Relaxed surfaces of GaCrO3 (C2/c)

Miller indices refer to the conventional cell with roughly a = 9.6 Å, b = 8.9 Å, c = 5.3 Å, beta = 99.4°. A slab's termination, or an adsorbate's site, needn't be the most stable one. Unless it was free, the lattice is the bulk crystal's, which may come from another functional.

A (100) slab (12 Cr, 12 Ga and 36 O atoms), relaxed in r2SCAN+U:
60
Lattice="5.1718 0 0 0 8.7167 0 0 0 27.1602" pbc="T T F"
O 3.232 0.701 7.545
O 0.646 8.016 7.546
O 0.352 2.325 7.694
O 2.938 6.392 7.695
Ga 1.451 0.93 7.763
Ga 4.037 7.787 7.762
O 2.997 3.575 7.9
O 0.412 5.141 7.901
Cr 3.899 2.143 8.785
Cr 1.286 3.66 8.783
Cr 3.872 5.057 8.783
Cr 1.313 6.573 8.785
O 2.093 2.004 9.648
O 4.68 6.712 9.649
O 4.702 3.584 9.928
O 2.116 5.133 9.928
O 4.712 0.744 10.087
O 2.127 7.972 10.087
Ga 1.274 0.781 10.705
Ga 3.86 7.935 10.705
Ga 4.63 3.527 11.774
Ga 2.045 5.19 11.774
O 1.23 3.611 12.321
O 3.815 5.106 12.322
O 3.717 2.137 12.536
O 1.131 6.58 12.536
O 1.198 0.777 12.558
O 3.784 7.94 12.558
Cr 4.634 0.791 13.58
Cr 2.048 2.327 13.58
Cr 4.634 6.39 13.58
Cr 2.048 7.926 13.58
O 2.898 0.777 14.602
O 0.379 2.137 14.624
O 2.965 6.58 14.624
O 0.313 7.94 14.602
O 2.867 3.611 14.839
O 0.281 5.106 14.839
Ga 4.638 3.527 15.386
Ga 2.052 5.19 15.386
Ga 2.823 0.781 16.455
Ga 0.237 7.935 16.456
O 4.556 0.744 17.073
O 1.97 7.972 17.073
O 4.567 3.584 17.232
O 1.981 5.133 17.232
O 2.003 2.004 17.512
O 4.589 6.712 17.511
Cr 0.198 2.143 18.375
Cr 2.81 3.66 18.377
Cr 0.224 5.057 18.377
Cr 2.784 6.573 18.375
O 1.099 3.575 19.26
O 3.685 5.141 19.26
Ga 2.645 0.93 19.397
Ga 0.059 7.787 19.398
O 3.745 2.325 19.466
O 1.159 6.392 19.466
O 0.865 0.701 19.615
O 3.45 8.016 19.614

A (201) slab (16 Cr, 16 Ga and 48 O atoms), relaxed in r2SCAN+U:
80
Lattice="8.7181 0 0 -4.3605 7.5493 0 0 0 28.2436" pbc="T T F"
O 5.048 3.013 7.985
O 3.559 0.425 8.301
O -2.294 5.55 8.368
Ga 3.327 2.278 8.574
Cr 4.627 4.873 8.647
O 1.427 1.908 8.703
Cr -2.624 7.451 8.697
O 2.79 4.11 8.752
O 4.263 6.742 8.9
Ga 6.289 2.34 9.086
O 6.187 0.598 9.546
Ga 1.121 3.621 9.475
O -0.963 3.216 9.765
O 0.362 5.496 9.874
Cr 4.352 0.048 10.053
Cr -1.571 5.106 10.112
Ga 3.226 7.215 10.314
O 3.938 1.929 10.39
O 5.332 4.394 10.352
O -1.935 7.054 10.474
O -0.098 0.884 11.284
O 1.228 3.41 11.417
Ga 4.664 3.156 11.523
O 2.771 5.874 11.478
Cr -0.621 2.721 11.767
Cr 0.91 5.37 11.776
Ga 1.456 0.157 11.944
O 0.452 7.227 11.936
O -1.002 4.679 12.038
O 6.199 2.278 12.131
O -3.406 6.166 12.858
O 3.794 3.725 13.046
Ga 5.709 0.764 13.074
O 2.408 1.216 13.067
Cr 1.888 3.056 13.309
Cr 3.436 5.718 13.325
Ga -1.974 5.225 13.531
O 0.045 2.542 13.584
O 1.551 5.047 13.66
O 7.232 0.004 13.787
O -0.907 6.412 14.462
O 4.774 1.37 14.589
Ga -0.42 1.192 14.717
O 6.28 3.875 14.664
Cr 2.889 0.698 14.923
Cr 4.436 3.36 14.939
O 2.531 2.692 15.202
O 3.916 5.201 15.181
Ga 0.615 5.652 15.175
O 1.013 0.251 15.39
O 0.126 4.138 16.117
O 7.326 1.737 16.21
Ga 4.868 6.259 16.304
O 1.511 6.739 16.312
Cr 5.415 1.047 16.473
Cr -1.773 3.695 16.48
Ga 1.66 3.259 16.725
O 3.553 0.543 16.77
O 5.096 3.007 16.831
O -2.296 5.533 16.964
O 3.899 6.912 17.774
O 0.994 2.019 17.896
O 2.384 4.487 17.859
Ga -1.262 6.752 17.935
Cr 7.895 1.31 18.136
Cr 1.973 6.368 18.196
O 5.963 0.922 18.375
O -1.43 3.201 18.482
O 0.137 5.82 18.702
Ga 5.204 2.796 18.773
Ga 0.038 4.076 19.159
O -2.299 7.223 19.349
O 3.534 2.306 19.497
O 4.898 4.508 19.545
Cr 1.698 1.543 19.602
Cr 4.589 6.515 19.551
Ga 2.998 4.138 19.675
O -0.1 0.866 19.88
O 2.765 5.991 19.948
O 1.276 3.403 20.262
